Relaxed surfaces of InScSe2 (R-3m)

Miller indices refer to the conventional cell with roughly a = 3.9 Å, c = 22.1 Å. A slab's termination, or an adsorbate's site, needn't be the most stable one. Unless it was free, the lattice is the bulk crystal's, which may come from another functional.

A (0001) slab (4 In, 4 Sc and 8 Se atoms), relaxed in r2SCAN+rVV10:
16
Lattice="3.8963 0 0 0 6.7486 0 0 0 30.1177" pbc="T T F"
In 0 0.072 7.815
Se 0 2.245 9.716
Se 1.948 5.627 9.686
Sc 1.948 1.136 11.208
Sc 0 4.47 11.24
Se 1.948 3.381 12.751
Se 0 6.726 12.752
In 1.948 5.625 14.879
In 0 2.248 15.239
Se 1.948 1.147 17.366
Se 0 4.492 17.367
Sc 1.948 3.403 18.878
Sc 0 6.738 18.91
Se 0 2.246 20.432
Se 1.948 5.629 20.402
In 1.948 1.052 22.302

A (0001) slab (2 In, 2 Sc and 4 Se atoms), relaxed in r2SCAN+rVV10 with the first 3 atoms held:
8
Lattice="3.8963 0 0 -1.9481 3.3743 0 0 0 27.8392" pbc="T T F"
In 0 0 12.78
Se 0 2.25 15.059
Sc 1.948 1.125 16.585
Se 0 0 7.849
Sc 0 2.25 9.167
Se 1.948 1.125 10.897
Se 0 0 18.192
In 0 2.25 20.28
